Relaxed structures: RbCl2

In RbCl2, every Cl atom was replaced by Br or I. Each began in the structure of RbCl2, and the atoms and the lattice relaxed within its symmetry.

RbCl2 (I4/mmm), relaxed in WC (Quantum ESPRESSO):
{"group": "I4/mmm", "cell": {"a": 4.504, "c": 20.435}, "sites": [["Cl", "4e", 0, 0, 0.3149], ["Cl", "4e", 0, 0, 0.4469], ["Rb", "4e", 0, 0, 0.1542]]}

RbCl2 (I4/mmm), relaxed in r2SCAN+D3(BJ)-ATM+SOC (our DFT code):
{"group": "I4/mmm", "cell": {"a": 4.469, "c": 20.414}, "sites": [["Cl", "4e", 0, 0, 0.3129], ["Cl", "4e", 0, 0, 0.4469], ["Rb", "4e", 0, 0, 0.1517]]}

RbCl2 (I4/mmm), relaxed in mBEEF (VASP):
{"group": "I4/mmm", "cell": {"a": 4.58, "c": 21.102}, "sites": [["Cl", "4e", 0, 0, 0.3169], ["Cl", "4e", 0, 0, 0.4505], ["Rb", "4e", 0, 0, 0.1587]]}

RbCl2 (I4/mmm), relaxed in B1WC (VASP):
{"group": "I4/mmm", "cell": {"a": 4.546, "c": 20.96}, "sites": [["Cl", "4e", 0, 0, 0.3177], ["Cl", "4e", 0, 0, 0.4507], ["Rb", "4e", 0, 0, 0.1623]]}

RbCl2 (I4/mmm), relaxed in optB88-vdW (CP2K):
{"group": "I4/mmm", "cell": {"a": 4.438, "c": 20.365}, "sites": [["Cl", "4e", 0, 0, 0.3106], ["Cl", "4e", 0, 0, 0.4444], ["Rb", "4e", 0, 0, 0.1471]]}

RbBr2 (I4/mmm), relaxed in HSE06 (our DFT code):
{"group": "I4/mmm", "cell": {"a": 4.824, "c": 22.762}, "sites": [["Br", "4e", 0, 0, 0.3155], ["Br", "4e", 0, 0, 0.4476], ["Rb", "4e", 0, 0, 0.1611]]}

RbBr2 (I4/mmm), relaxed in PBEsol (our DFT code):
{"group": "I4/mmm", "cell": {"a": 4.642, "c": 21.732}, "sites": [["Br", "4e", 0, 0, 0.3102], ["Br", "4e", 0, 0, 0.4429], ["Rb", "4e", 0, 0, 0.1497]]}

RbBr2 (I4/mmm), relaxed in r2SCAN (our DFT code):
{"group": "I4/mmm", "cell": {"a": 4.696, "c": 22.083}, "sites": [["Br", "4e", 0, 0, 0.3105], ["Br", "4e", 0, 0, 0.4439], ["Rb", "4e", 0, 0, 0.1508]]}

RbBr2 (I4/mmm), relaxed in r2SCAN+D3(BJ)-ATM+SOC (our DFT code):
{"group": "I4/mmm", "cell": {"a": 4.63, "c": 21.86}, "sites": [["Br", "4e", 0, 0, 0.309], ["Br", "4e", 0, 0, 0.443], ["Rb", "4e", 0, 0, 0.1483]]}

RbBr2 (I4/mmm), relaxed in B1WC (VASP):
{"group": "I4/mmm", "cell": {"a": 4.713, "c": 22.07}, "sites": [["Br", "4e", 0, 0, 0.3128], ["Br", "4e", 0, 0, 0.4453], ["Rb", "4e", 0, 0, 0.1563]]}

RbBr2 (I4/mmm), relaxed in optB88-vdW (CP2K):
{"group": "I4/mmm", "cell": {"a": 4.599, "c": 22.099}, "sites": [["Br", "4e", 0, 0, 0.3064], ["Br", "4e", 0, 0, 0.4409], ["Rb", "4e", 0, 0, 0.1445]]}

RbI2 (I4/mmm), unstable to distortion according to a learned potential, relaxed in WC (Quantum ESPRESSO):
{"group": "I4/mmm", "cell": {"a": 4.907, "c": 24.145}, "sites": [["I", "4e", 0, 0, 0.3061], ["I", "4e", 0, 0, 0.4403], ["Rb", "4e", 0, 0, 0.1479]]}

RbI2 (I4/mmm), unstable to distortion according to a learned potential, relaxed in r2SCAN+D3(BJ)-ATM+SOC (our DFT code):
{"group": "I4/mmm", "cell": {"a": 4.877, "c": 24.392}, "sites": [["I", "4e", 0, 0, 0.3057], ["I", "4e", 0, 0, 0.4406], ["Rb", "4e", 0, 0, 0.1461]]}

RbI2 (I4/mmm), unstable to distortion according to a learned potential, relaxed in mBEEF (VASP):
{"group": "I4/mmm", "cell": {"a": 5.058, "c": 24.804}, "sites": [["I", "4e", 0, 0, 0.3104], ["I", "4e", 0, 0, 0.443], ["Rb", "4e", 0, 0, 0.1514]]}

RbI2 (I4/mmm), unstable to distortion according to a learned potential, relaxed in B1WC (VASP):
{"group": "I4/mmm", "cell": {"a": 4.962, "c": 24.265}, "sites": [["I", "4e", 0, 0, 0.308], ["I", "4e", 0, 0, 0.4422], ["Rb", "4e", 0, 0, 0.1534]]}

RbI2 (I4/mmm), unstable to distortion according to a learned potential, relaxed in optB88-vdW (CP2K):
{"group": "I4/mmm", "cell": {"a": 4.838, "c": 24.655}, "sites": [["I", "4e", 0, 0, 0.3045], ["I", "4e", 0, 0, 0.4393], ["Rb", "4e", 0, 0, 0.1425]]}
